Relaxed point defects in Ba3Ho2O5Cl2 (I4/mmm)

Each is one defect in a periodic cell, named by the atoms that it adds and removes. Nearby atoms may have rearranged, and its site needn't be the most stable one. Unless it was free, the lattice is the bulk crystal's, which may come from another functional.

Cl in place of one Ba atom (Ba14Cl11Ho10O25, charge +3), loosely relaxed in r2SCAN:
60
Lattice="8.8052 -4.4026 0 -4.4026 -8.8052 0 -2.2013 -2.2013 -12.4336" pbc="T T T"
Ba -0.133 -13.172 -12.176
Ba -4.26 -8.865 -12.181
Ba 0.003 -8.918 -12.212
Ba -0.026 -4.294 -12.166
Ba 4.401 -8.789 -12.055
Ho 2.22 -11.004 -10.352
Ho -2.199 -11.01 -10.299
Ho -2.189 -6.581 -10.344
Ho 2.171 -6.625 -10.35
Ho 6.585 -6.59 -10.335
O -4.406 -11.005 -10.164
O -2.207 -8.795 -10.185
O 2.21 -4.412 -10.19
O 2.199 -13.198 -10.131
O 0.008 -10.999 -10.128
O 4.412 -10.997 -10.095
O 4.383 -6.601 -10.13
O 2.199 -8.81 -10.015
O -0.008 -6.599 -10.037
O -2.207 -4.391 -10.031
Ba 0.026 -13.223 -8.377
Ba -4.429 -8.802 -8.378
Ba 0.012 -8.798 -8.389
Ba -0.045 -4.395 -8.353
Ba 4.419 -8.788 -8.323
Cl -2.2 -11.004 -7.413
Cl 2.196 -10.998 -7.394
Cl -2.212 -6.651 -7.386
Cl 2.2 -6.579 -7.4
Cl 6.603 -6.575 -7.436
Cl 4.38 -8.858 -5.064
Cl -4.384 -8.755 -5.069
Cl 0.001 -8.807 -5.069
Cl -0.012 -4.528 -5.066
Cl 4.394 -4.267 -5.074
Ba 2.221 -10.992 -4.267
Ba -2.228 -6.63 -4.257
Ba 2.287 -6.564 -4.311
Ba 2.103 -2.232 -4.308
Cl 6.6 -6.602 -3.033
O 4.912 -6.579 -2.648
O -0.515 -2.221 -2.636
O 6.58 -8.174 -2.456
O 6.618 -5.028 -2.457
O 2.193 -4.401 -2.488
O 4.398 -11.006 -2.406
O -2.225 -9.212 -2.378
O 2.221 -8.392 -2.39
O 0.467 -11.051 -2.253
O -0.474 -6.56 -2.25
Ho -4.295 -8.775 -2.124
Ho 0.002 -8.807 -2.105
Ho 4.288 -8.833 -2.128
Ho 0.052 -4.487 -2.125
Ho 4.335 -4.318 -2.128
O 4.394 -8.616 -0.058
O 4.409 -4.573 -0.06
O -0.02 -4.239 -0.054
O -0.009 -0.171 -0.054
O 0.019 -8.794 -0.01

Cl in place of one Ba atom (Ba14Cl11Ho10O25, charge -1), loosely relaxed in r2SCAN:
60
Lattice="8.8052 -4.4026 0 -4.4026 -8.8052 0 -2.2013 -2.2013 -12.4336" pbc="T T T"
O 2.276 -15.101 -12.421
O 2.161 -11.673 -12.428
O -2.11 -11.002 -12.418
Ba -4.462 -8.978 -12.362
O 1.986 -5.983 -12.426
Ba -0.242 -8.825 -12.339
Ba -0.14 -4.421 -12.344
Ba 0.007 -13.227 -12.195
Ho 2.237 -11.04 -10.402
Ho -2.243 -6.57 -10.355
Ho 2.172 -6.581 -10.393
Ho -2.205 -11.044 -10.296
Ho 6.545 -6.611 -10.33
O 0.019 -11.063 -10.107
O -4.419 -10.962 -10.129
O -2.137 -8.81 -10.134
O 2.126 -8.81 -10.063
O 4.398 -11.091 -9.96
O -0.016 -6.587 -9.983
O 4.359 -6.5 -9.998
O -2.137 -4.39 -10.005
O 2.184 -13.222 -9.872
O 2.182 -4.401 -9.88
Ba 4.367 -8.797 -8.508
Ba -4.422 -8.814 -8.39
Ba 0.013 -8.8 -8.439
Ba -0.014 -4.419 -8.379
Ba -0.001 -13.213 -8.331
Cl -2.189 -10.97 -7.344
Cl 2.197 -10.965 -7.345
Cl 6.608 -6.651 -7.313
Cl -2.231 -6.605 -7.346
Cl 2.189 -6.643 -7.319
Cl -4.385 -8.836 -5.148
Cl 0.013 -8.76 -5.13
Cl 4.423 -8.686 -5.082
Cl 4.407 -4.514 -5.065
Cl 0.028 -4.413 -5.119
Ba -2.198 -10.982 -4.062
Ba 2.224 -10.99 -4.121
Ba -2.176 -6.644 -4.066
Ba 2.168 -6.596 -4.033
Ba 6.698 -6.604 -4.016
O 4.417 -11.069 -2.629
O 0.015 -10.94 -2.613
O -2.19 -4.489 -2.534
O 2.255 -4.429 -2.48
O 6.576 -4.326 -2.549
O 0.086 -2.201 -2.473
O 2.277 -8.736 -2.405
O 0.064 -6.601 -2.386
O -2.199 -8.775 -2.318
Ho -4.463 -8.82 -2.075
Ho 0.026 -8.805 -2.099
O 4.558 -6.603 -2.141
Ho -0.011 -4.386 -2.078
Ho 4.45 -9.03 -2.045
Ho 4.421 -4.18 -2.048
Cl 5.368 -6.593 -0.625
O 0.332 -4.489 -0.001

Cl in place of one Ba atom (Ba14Cl11Ho10O25, charge -3), relaxed in r2SCAN:
60
Lattice="8.8052 -4.4026 0 -4.4026 -8.8052 0 -2.2013 -2.2013 -12.4336" pbc="T T T"
Ba -0.173 -8.693 -12.411
Ho 2.285 -10.941 -10.441
Ho 2.214 -6.68 -10.406
Ho 6.545 -6.603 -10.364
Ho -2.23 -6.538 -10.368
Ho -2.193 -11.019 -10.345
O -4.411 -10.973 -10.102
O 0.033 -11.009 -10.124
O -2.167 -8.792 -10.14
O 2.181 -4.424 -10.044
O 2.223 -13.189 -9.92
O 4.42 -11.086 -9.893
O -0.011 -6.617 -9.935
O 4.383 -6.505 -9.934
O -2.121 -4.375 -9.945
O 2.091 -8.805 -9.773
Ba 4.387 -8.793 -8.46
Ba 0.027 -13.172 -8.433
Ba -4.428 -8.809 -8.418
Ba -0.02 -8.792 -8.393
Ba 0.022 -4.423 -8.43
Cl -2.211 -10.995 -7.356
Cl 2.191 -11.009 -7.289
Cl -2.204 -6.612 -7.314
Cl 2.202 -6.564 -7.302
Cl 6.623 -6.614 -7.311
Cl 4.404 -8.816 -5.182
Cl 4.416 -4.357 -5.167
Cl -4.376 -8.828 -5.13
Cl -0.013 -8.807 -5.083
Cl -0.006 -4.391 -5.141
Ba 2.184 -6.595 -4.063
Ba 2.231 -10.974 -4.024
Ba -2.224 -6.607 -4.031
Ba 6.589 -6.595 -3.997
Ba 2.233 -2.231 -4.018
O 4.303 -6.607 -2.696
O -2.18 -4.481 -2.563
O 4.427 -10.991 -2.53
O 2.196 -4.414 -2.523
O 6.589 -4.303 -2.515
O 0.089 -2.178 -2.498
O -0.015 -11.033 -2.391
O -2.206 -8.782 -2.346
O 2.238 -8.823 -2.328
O 0.028 -6.594 -2.332
Ho -4.456 -8.808 -2.087
Ho 0.013 -8.816 -2.105
Ho -0.023 -4.347 -2.084
Ho 4.491 -8.737 -2.015
Ho 4.419 -4.491 -2.044
O 4.478 -12.865 -0.009
Ba 2.251 -10.958 -0.026
O 4.309 -9.427 -0.012
O 0.017 -8.848 -0.008
Ba -2.318 -6.708 -0.003
Cl 5.83 -6.726 -0.015
O 0.346 -4.451 -0.009
O 3.91 -4.189 -0.009
Ba 2.223 -2.24 -0.027

Cl in place of one Ba atom (Ba14Cl11Ho10O25, charge +2, atomic moments summing to 0.8 μB), loosely relaxed in r2SCAN:
60
Lattice="8.8052 -4.4026 0 -4.4026 -8.8052 0 -2.2013 -2.2013 -12.4336" pbc="T T T"
Ba 0.004 -8.934 -12.285
Ba -0.153 -13.192 -12.244
Ba -4.246 -8.848 -12.248
Ba -0.033 -4.276 -12.246
Ba 4.404 -8.79 -12.114
Ho 2.217 -11.005 -10.354
Ho 2.169 -6.624 -10.353
Ho -2.196 -11.009 -10.315
Ho -2.187 -6.583 -10.347
Ho 6.587 -6.587 -10.339
O -4.404 -11.008 -10.171
O -2.218 -8.796 -10.172
O 2.214 -4.411 -10.176
O 2.201 -13.198 -10.116
O 0.007 -10.994 -10.122
O 4.412 -10.992 -10.078
O 4.383 -6.607 -10.121
O 2.203 -8.809 -10.015
O -0.008 -6.599 -10.026
O -2.207 -4.391 -10.043
Ba 0.02 -13.223 -8.38
Ba -4.424 -8.799 -8.38
Ba 0.012 -8.799 -8.39
Ba -0.037 -4.393 -8.362
Ba 4.415 -8.79 -8.327
Cl -2.206 -11 -7.404
Cl 2.188 -11.008 -7.373
Cl -2.201 -6.635 -7.368
Cl 2.201 -6.583 -7.382
Cl 6.607 -6.58 -7.423
Cl 4.304 -8.878 -5.092
Cl -0.002 -8.807 -5.057
Cl -4.307 -8.73 -5.098
Cl 0.04 -4.533 -5.097
Cl 4.336 -4.265 -5.101
Ba 2.297 -6.58 -4.262
Ba 2.089 -2.22 -4.257
Ba 2.215 -11.078 -4.222
Ba -2.223 -6.543 -4.215
Cl 6.598 -6.603 -2.878
O 4.774 -6.58 -2.594
O -0.375 -2.221 -2.576
O 6.618 -4.783 -2.539
O 2.194 -4.403 -2.47
O -2.226 -4.016 -2.537
O 4.399 -11.005 -2.404
O 0.414 -11.035 -2.255
O -2.221 -9.187 -2.334
O 2.218 -8.414 -2.347
O -0.412 -6.578 -2.258
Ho -4.327 -8.782 -2.132
Ho 0.002 -8.809 -2.124
Ho 4.319 -8.825 -2.136
Ho 0.03 -4.471 -2.134
Ho 4.359 -4.333 -2.138
O 4.397 -8.623 -0.052
O 4.43 -4.543 -0.054
O 0.023 -8.792 -0.017
O -0.039 -4.279 -0.049
O -0.018 -0.16 -0.048

Cl in place of one Ba atom (Ba14Cl11Ho10O25, charge -2, atomic moments summing to 0.8 μB), loosely relaxed in r2SCAN:
60
Lattice="8.8052 -4.4026 0 -4.4026 -8.8052 0 -2.2013 -2.2013 -12.4336" pbc="T T T"
Ba 0.018 -13.21 -12.41
Ho 2.271 -11.046 -10.447
Ho -2.23 -6.554 -10.365
Ho 2.217 -6.56 -10.436
Ho 6.559 -6.605 -10.351
Ho -2.2 -11.057 -10.326
O -2.137 -8.813 -10.16
O -4.404 -10.979 -10.093
O 0.042 -11.016 -10.147
O 0.017 -6.606 -10.007
O 4.385 -6.504 -9.971
O -2.116 -4.384 -9.965
O 2.224 -13.209 -9.881
O 4.417 -11.078 -9.933
O 2.177 -8.803 -9.86
O 2.205 -4.406 -9.866
Ba 4.427 -8.789 -8.464
Ba 0.028 -13.2 -8.381
Ba -4.403 -8.809 -8.411
Ba -0.001 -8.794 -8.437
Ba 0.021 -4.423 -8.393
Cl -2.174 -10.957 -7.354
Cl 2.197 -10.967 -7.332
Cl -2.181 -6.632 -7.34
Cl 2.199 -6.637 -7.301
Cl 6.642 -6.629 -7.303
Cl -4.376 -8.825 -5.139
Cl 0.009 -8.767 -5.104
Cl 4.42 -8.781 -5.149
Cl 0.026 -4.424 -5.108
Cl 4.406 -4.427 -5.136
Ba 2.229 -10.997 -4.072
Ba 2.212 -2.22 -4.059
Ba -2.2 -6.616 -4.049
Ba 2.205 -6.6 -4.011
Ba 6.631 -6.596 -3.986
O -0.006 -11.015 -2.589
O 4.433 -11.012 -2.581
O 4.387 -6.608 -2.592
O -2.184 -4.482 -2.519
O 6.586 -4.312 -2.495
O 0.089 -2.184 -2.474
O 2.223 -4.401 -2.438
O -2.204 -8.783 -2.35
O 2.243 -8.815 -2.331
O 0.053 -6.616 -2.295
Ho 0.006 -8.86 -2.131
Ho -4.455 -8.805 -2.097
Ho -0.024 -4.359 -2.088
Ho 4.468 -8.853 -2.013
Ho 4.423 -4.362 -2.01
O 4.514 -12.919 -0.007
O 4.424 -9.551 -0.013
O 0.044 -8.878 -0.012
Ba -2.265 -6.76 -0.019
Ba 1.837 -6.633 -0.023
Cl 5.058 -6.593 -0.009
O 0.296 -4.446 -0.009
O 4.238 -3.674 -0.007
Ba 2.106 -2.207 -0.013

Cl in place of one Ho atom (Ba15Cl11Ho9O25, charge +2), loosely relaxed in r2SCAN:
60
Lattice="8.8052 -4.4026 0 -4.4026 -8.8052 0 -2.2013 -2.2013 -12.4336" pbc="T T T"
Ba 0.077 -13.114 -12.422
O 2.038 -6.686 -12.414
O -2.169 -6.376 -12.413
Ba -4.541 -9.054 -12.323
O 6.504 -6.822 -12.078
Cl 6.322 -6.923 -10.568
O 2.181 -13.1 -10.373
Ho -2.087 -11.057 -10.365
Ho 2.195 -10.898 -10.353
Ho -2.24 -6.715 -10.354
O 4.807 -6.728 -10.398
O -4.284 -11.166 -10.325
Ho 2.036 -6.585 -10.326
O -2.343 -4.018 -10.297
O -2.236 -8.806 -10.204
O 2.507 -4.471 -10.062
O 4.423 -10.874 -10.035
O -0.059 -6.377 -10.014
O 0.065 -10.899 -9.83
O 2.266 -8.691 -9.847
Ba -4.553 -8.961 -8.614
Ba 0.139 -13.148 -8.395
Ba 0.057 -4.263 -8.394
Ba -0.003 -8.792 -8.295
Ba 4.311 -8.881 -8.224
Cl -2.248 -10.971 -7.364
Cl 6.548 -6.675 -7.368
Cl -2.216 -6.543 -7.432
Cl 2.285 -6.517 -7.374
Cl 2.267 -11.062 -7.292
Cl 4.413 -8.909 -5.058
Cl -0.096 -8.804 -5.062
Cl -0.047 -4.44 -5.108
Cl 4.427 -4.403 -5.11
Cl -4.354 -8.753 -4.915
Ba 2.189 -6.616 -4.086
Ba 6.58 -6.622 -4.084
Ba 2.186 -2.276 -4.051
Ba 2.144 -11.027 -4.004
Ba -2.175 -6.597 -3.925
O 2.197 -8.829 -2.511
O 4.396 -6.614 -2.46
O -0.054 -11.031 -2.421
O -2.226 -4.368 -2.373
O 2.176 -4.435 -2.427
O -0.011 -2.207 -2.389
O -0.002 -6.627 -2.329
O 6.603 -4.444 -2.204
O 4.394 -11.057 -2.05
Ho -4.434 -8.86 -2.128
Ho 0.015 -8.84 -2.074
Ho 4.363 -8.817 -2.117
Ho -0.013 -4.42 -2.079
Ho 4.376 -4.425 -2.095
O -2.238 -8.839 -1.935
Ba 6.451 -6.794 -0.227
Ba 2.156 -6.64 -0.189
Ba 2.248 -2.269 -0.078
O 0.423 -8.893 -0.008
O 4.26 -8.472 -0.02

Cl in place of one Ho atom (Ba15Cl11Ho9O25, charge -2), relaxed in r2SCAN:
60
Lattice="8.8052 -4.4026 0 -4.4026 -8.8052 0 -2.2013 -2.2013 -12.4336" pbc="T T T"
Ba 0.567 -13.316 -12.357
O -2.105 -6.728 -12.387
Ba -4.438 -8.957 -12.074
Ba -0.415 -3.919 -11.972
O 4.277 -6.291 -10.671
Ho 2.08 -6.625 -10.403
Ho -2.095 -11.069 -10.34
Ho 2.291 -10.866 -10.349
Cl 5.637 -7.534 -10.304
Ho -2.176 -6.737 -10.269
O 2.269 -13.011 -10.22
O -4.223 -11.078 -10.005
O 0.102 -10.959 -10.042
O 2.218 -4.451 -10.015
O 4.464 -11.039 -9.907
O -2.191 -8.884 -9.947
O 2.365 -8.717 -9.787
O -0.009 -6.663 -9.832
O -1.968 -4.582 -9.847
Ba 0.197 -13.321 -8.619
Ba -4.534 -9.024 -8.49
Ba 0.042 -8.841 -8.342
Ba 0.072 -4.355 -8.313
Ba 4.438 -9.036 -8.149
Cl -2.066 -11.08 -7.312
Cl 2.179 -11.099 -7.278
Cl 2.373 -6.574 -7.342
Cl -2.19 -6.741 -7.235
Cl 6.549 -6.7 -7.183
Cl -4.475 -8.801 -5.163
Cl 0.075 -8.785 -5.128
Cl -0.024 -4.363 -5.101
Cl 4.444 -4.38 -5.126
Cl 4.365 -8.802 -5.042
Ba 2.182 -6.576 -4.095
Ba 6.591 -6.557 -4.051
Ba 2.19 -2.2 -4.072
Ba 2.16 -10.983 -3.994
Ba -2.168 -6.546 -4.034
O -2.178 -8.775 -2.688
O 2.156 -4.439 -2.557
O -0.03 -10.986 -2.504
O 4.357 -10.934 -2.508
O 4.405 -6.556 -2.512
O 0.019 -6.583 -2.444
O -2.199 -4.303 -2.442
O -0.031 -2.171 -2.356
O 2.178 -8.721 -2.348
Ho -4.337 -8.756 -2.229
Ho 4.404 -8.757 -2.156
O 6.571 -4.398 -2.236
Ho -0.053 -8.809 -2.099
Ho -0.005 -4.375 -2.056
Ho 4.298 -4.338 -2.094
Ba 6.372 -6.464 -0.28
O -4.059 -8.493 -0.221
Ba 2.094 -6.629 -0.211
O -0.191 -8.652 -0.004
O 4.472 -8.547 -0.045
O 4.097 -4.821 -0.047

Cl in place of one Ho atom (Ba15Cl11Ho9O25, charge -4), loosely relaxed in r2SCAN:
60
Lattice="8.8052 -4.4026 0 -4.4026 -8.8052 0 -2.2013 -2.2013 -12.4336" pbc="T T T"
Ba -0.066 -8.611 -12.421
Ba -4.251 -8.761 -12.085
Ba 0.627 -13.677 -11.775
Ba -0.369 -3.817 -11.796
Cl 5.612 -7.716 -11.421
Ho 2.165 -6.564 -10.367
Ho -2.093 -10.992 -10.335
Ho 2.231 -10.909 -10.301
O 0.027 -6.965 -10.262
Ho -2.15 -6.647 -10.28
O 4.434 -11.005 -10.19
O 1.949 -4.357 -10.176
O -4.216 -10.913 -9.961
O 2.199 -12.999 -9.877
O 0.052 -10.974 -9.876
O -2.191 -8.827 -9.884
O 2.313 -8.759 -9.933
O 4.122 -6.223 -9.593
O -1.754 -4.71 -9.599
Ba 4.653 -8.547 -8.624
Ba -4.487 -8.889 -8.445
Ba 0.061 -8.787 -8.377
Ba 0.146 -13.137 -8.207
Ba 0.083 -4.19 -8.212
Cl 2.368 -10.857 -7.3
Cl -2.206 -6.722 -7.264
Cl -2.076 -10.96 -7.222
Cl 2.04 -6.512 -7.244
Cl 6.645 -6.54 -7.126
Cl -4.43 -8.887 -5.18
Cl 0.014 -8.833 -5.158
Cl 4.413 -8.731 -5.199
Cl 4.36 -4.447 -5.054
Cl -0.023 -4.369 -5.042
Ba 2.112 -11.053 -4.114
Ba -2.177 -6.605 -4.106
Ba 2.171 -6.626 -4.055
Ba 6.585 -6.608 -4.026
Ba 2.183 -2.226 -3.993
O 4.331 -11.02 -2.832
O -2.174 -8.815 -2.711
O 2.126 -8.83 -2.601
O -0.046 -11.015 -2.491
O 0.003 -6.608 -2.517
O 6.587 -4.447 -2.48
O 4.346 -6.673 -2.449
O 2.193 -4.501 -2.416
O -2.264 -4.426 -2.402
O -0.024 -2.208 -2.421
Ho 4.245 -8.97 -2.193
Ho -4.348 -8.745 -2.187
Ho -0.038 -8.814 -2.095
Ho 0.003 -4.408 -2.085
Ho 4.395 -4.36 -2.075
Ba 6.075 -7.013 -0.421
O -3.802 -8.122 -0.31
O 4.239 -8.928 -0.034
O -0.059 -8.496 -0.003
O 4.477 -4.748 -0.029
O 0.048 -4.601 -0.001

Cl in place of one Ho atom (Ba15Cl11Ho9O25, charge +1, atomic moments summing to 0.9 μB), loosely relaxed in r2SCAN:
60
Lattice="8.8052 -4.4026 0 -4.4026 -8.8052 0 -2.2013 -2.2013 -12.4336" pbc="T T T"
Ba 0.067 -13.307 -12.423
O 2.087 -10.731 -12.432
O 2.446 -6.621 -12.396
O -2.269 -6.25 -12.4
Ba -4.733 -9.183 -12.293
Ho -2.094 -11.071 -10.367
Ho -2.262 -6.706 -10.362
O 2.179 -13.145 -10.288
O -4.315 -11.153 -10.29
Ho 2.2 -10.921 -10.337
Cl 6.355 -6.868 -10.257
Ho 2.067 -6.575 -10.337
O -2.228 -8.81 -10.205
O 4.77 -6.694 -10.149
O -0.049 -6.387 -10.13
O -2.316 -4.055 -10.111
O 2.462 -4.461 -9.973
O 4.412 -10.918 -9.944
O 2.255 -8.706 -9.87
O 0.055 -10.916 -9.84
Ba -4.529 -8.934 -8.55
Ba 0.129 -13.166 -8.356
Ba 0.053 -4.288 -8.389
Ba -0.005 -8.795 -8.326
Ba 4.32 -8.875 -8.205
Cl -2.25 -10.966 -7.36
Cl -2.175 -6.533 -7.437
Cl 2.257 -6.55 -7.372
Cl 2.24 -11.053 -7.287
Cl 6.583 -6.662 -7.202
Cl 4.404 -8.879 -5.074
Cl -4.341 -8.754 -5.092
Cl -0.053 -8.783 -5.097
Cl 0.002 -4.467 -5.106
Cl 4.357 -4.41 -5.118
Ba 2.195 -6.607 -4.052
Ba 6.577 -6.625 -4.077
Ba 2.171 -11.02 -4.045
Ba 2.189 -2.238 -4.039
Ba -2.181 -6.612 -3.932
O -0.008 -11.027 -2.472
O 2.212 -8.792 -2.497
O 6.581 -4.426 -2.479
O -0.009 -2.23 -2.506
O 4.383 -6.595 -2.41
O -2.223 -4.379 -2.426
O 0.031 -6.622 -2.294
O 2.184 -4.418 -2.289
O 4.391 -11.035 -2.167
Ho -4.454 -8.855 -2.194
O -2.211 -8.833 -2.176
Ho 0.021 -8.858 -2.088
Ho 4.391 -8.812 -2.102
Ho -0.038 -4.406 -2.057
Ho 4.396 -4.397 -2.078
Ba 2.159 -6.739 -0.225
Ba 6.53 -6.635 -0.173
O 8.656 -4.667 -0.068
O 0.39 -8.933 -0.009
Ba 1.983 -2.145 -0.039

Cl in place of one Ho atom (Ba15Cl11Ho9O25, charge -1, atomic moments summing to 0.9 μB), relaxed in r2SCAN:
60
Lattice="8.8052 -4.4026 0 -4.4026 -8.8052 0 -2.2013 -2.2013 -12.4336" pbc="T T T"
Ba 0.521 -13.311 -12.416
O -2.406 -10.859 -12.423
O -2.092 -6.726 -12.392
Ba -4.419 -8.931 -12.181
Ba -0.431 -3.963 -12.06
O 4.264 -6.208 -10.606
Ho 2.067 -6.622 -10.403
Ho -2.09 -11.055 -10.339
Ho 2.304 -10.877 -10.339
Cl 5.607 -7.487 -10.306
Ho -2.175 -6.735 -10.281
O 2.339 -13.065 -10.211
O 0.094 -11.047 -10.084
O -4.267 -11.046 -10.026
O 2.14 -4.429 -10.002
O 4.458 -11.057 -9.89
O -2.178 -8.891 -9.927
O -1.989 -4.569 -9.904
O 2.351 -8.758 -9.827
O -0.015 -6.676 -9.823
Ba 0.145 -13.328 -8.55
Ba -4.455 -8.958 -8.414
Ba 0.041 -8.849 -8.325
Ba 0.024 -4.387 -8.302
Ba 4.451 -9.029 -8.149
Cl 2.361 -6.605 -7.365
Cl -2.092 -11.088 -7.334
Cl 2.179 -11.114 -7.315
Cl -2.181 -6.731 -7.237
Cl 6.577 -6.671 -7.199
Cl -4.462 -8.794 -5.148
Cl 0.07 -8.787 -5.124
Cl -0.022 -4.36 -5.092
Cl 4.437 -4.382 -5.128
Cl 4.371 -8.799 -5.045
Ba 2.183 -6.576 -4.09
Ba 6.597 -6.552 -4.054
Ba 2.197 -2.195 -4.063
Ba 2.161 -10.983 -4.006
Ba -2.166 -6.553 -4.032
O -2.177 -8.775 -2.655
O -0.02 -10.986 -2.491
O 4.355 -10.93 -2.499
O 4.412 -6.559 -2.496
O 2.162 -4.437 -2.543
O 0.015 -6.586 -2.422
O -2.195 -4.304 -2.429
O 2.182 -8.724 -2.324
O -0.023 -2.164 -2.3
Ho -4.342 -8.745 -2.225
O 6.575 -4.387 -2.229
Ho -0.046 -8.812 -2.09
Ho 4.407 -8.76 -2.147
Ho 0 -4.377 -2.065
Ho 4.308 -4.339 -2.097
Ba 2.123 -6.612 -0.259
Ba 6.398 -6.487 -0.312
O -4.065 -8.479 -0.208
O 4.497 -8.59 -0.025
O 4.121 -4.797 -0.041

Cl in place of one Ho atom (Ba15Cl11Ho9O25, charge -3, atomic moments summing to 0.8 μB), loosely relaxed in r2SCAN:
60
Lattice="8.8052 -4.4026 0 -4.4026 -8.8052 0 -2.2013 -2.2013 -12.4336" pbc="T T T"
Ba 0.006 -3.878 -12.423
Ba -4.337 -8.803 -12.205
Ba 0.63 -14 -11.821
Cl -2.476 -3.882 -10.757
Ho -2.098 -10.969 -10.429
Ho 2.134 -10.903 -10.359
Ho 2.08 -6.53 -10.368
O 4.337 -11.015 -10.349
Ho -2.26 -6.639 -10.272
O 2.127 -4.335 -10.237
O -4.215 -10.959 -10.11
O 2.113 -13.025 -10.036
O -2.197 -8.77 -10.04
O 2.109 -8.726 -9.956
O -0.076 -6.541 -10.033
O 0 -10.92 -9.853
O 4.131 -6.439 -9.78
Ba -4.601 -8.969 -8.556
O -2.297 -5.238 -8.522
Ba -0.009 -4.164 -8.492
Ba 0.049 -13.187 -8.364
Ba -0.041 -8.751 -8.372
Ba 4.256 -8.551 -8.362
Cl -2.174 -11.011 -7.311
Cl 2.268 -10.941 -7.321
Cl 2.02 -6.411 -7.29
Cl 6.546 -6.53 -7.193
Cl -2.397 -7.19 -7.082
Cl -4.51 -8.885 -5.152
Cl 0.103 -8.821 -5.161
Cl 4.43 -8.716 -5.144
Cl 4.442 -4.358 -5.093
Cl -0.019 -4.311 -5.127
Ba -2.172 -10.995 -4.073
Ba 2.2 -10.991 -4.056
Ba -2.147 -6.527 -4.087
Ba 2.232 -6.524 -4.096
Ba 6.616 -6.58 -4.021
O 4.425 -10.937 -2.687
O -2.113 -8.782 -2.706
O 2.2 -8.713 -2.625
O 0.049 -6.539 -2.57
O -0.026 -10.966 -2.452
O 4.432 -6.574 -2.467
O 2.238 -4.424 -2.417
O 6.648 -4.407 -2.372
O 0.073 -2.166 -2.39
Ho -4.306 -8.723 -2.272
O -2.21 -4.307 -2.301
Ho 4.321 -8.814 -2.165
Ho 0.051 -8.744 -2.195
Ho 0.037 -4.364 -2.075
Ho 4.436 -4.338 -2.087
O -3.851 -8.446 -0.291
Ba 6.297 -6.812 -0.207
O 4.243 -8.604 -0.06
O -0.105 -8.509 -0.104
Ba 2.155 -6.436 -0.029
O 4.477 -4.7 -0.02
O 0.109 -4.612 -0.007

Ba in place of one O atom (Ba16Cl10Ho10O24, charge +2), relaxed in r2SCAN:
60
Lattice="8.8052 -4.4026 0 -4.4026 -8.8052 0 -2.2013 -2.2013 -12.4336" pbc="T T T"
O 2.163 -10.69 -12.335
O -2.157 -2.527 -12.342
Ba 2.202 -13.21 -11.348
O 4.297 -11.42 -10.264
Ho -2.204 -11.009 -10.341
Ho -2.2 -6.675 -10.336
Ho 2.2 -6.529 -10.336
O 4.512 -6.199 -10.261
Ho 2.253 -10.62 -10.172
Ho 6.558 -6.998 -10.177
O 0.102 -11.135 -10.109
O -4.503 -10.878 -10.102
O -2.09 -8.843 -10.072
O 2.1 -4.365 -10.052
O 0 -6.603 -9.94
O 2.384 -8.619 -9.738
O -2.385 -4.59 -9.726
Ba -0.026 -13.152 -8.302
Ba -4.375 -8.865 -8.293
Ba -0.04 -8.731 -8.32
Ba 0.038 -4.473 -8.309
Ba 4.404 -8.801 -8.043
Cl -2.194 -11.006 -7.371
Cl 2.223 -10.953 -7.312
Cl -2.264 -6.674 -7.299
Cl 6.583 -6.65 -7.309
Cl 2.255 -6.542 -7.295
Cl -4.435 -8.847 -5.085
Cl 0.011 -8.798 -5.084
Cl -0.031 -4.409 -5.087
Cl 4.438 -4.396 -5.074
Cl 4.42 -8.76 -4.992
Ba -2.226 -10.972 -4.105
Ba 2.23 -11.03 -4.077
Ba -2.235 -6.599 -4.078
Ba 2.222 -6.626 -4.072
Ba 6.609 -6.597 -4.051
O 4.402 -11.011 -2.658
O 2.2 -4.393 -2.535
O 2.199 -8.855 -2.352
O -2.201 -8.764 -2.38
O 4.385 -6.656 -2.372
O 0.016 -2.146 -2.403
O -0.068 -11.024 -2.309
O 0.072 -6.583 -2.304
O -2.175 -4.399 -2.272
O 6.579 -4.405 -2.276
Ho -0.001 -8.805 -2.22
Ho 4.347 -4.472 -2.183
Ho 0.053 -4.329 -2.185
Ho 4.402 -8.889 -2.031
Ho -4.4 -8.727 -2.039
Ba 6.603 -6.605 -0.273
Ba 1.537 -11.052 -0.241
Ba 2.293 -6.655 -0.176
Ba -1.526 -6.548 -0.238
Ba 2.115 -2.163 -0.194
O -0.007 -8.811 -0.055
O 4.275 -4.447 -0.032
O 0.122 -4.334 -0.033
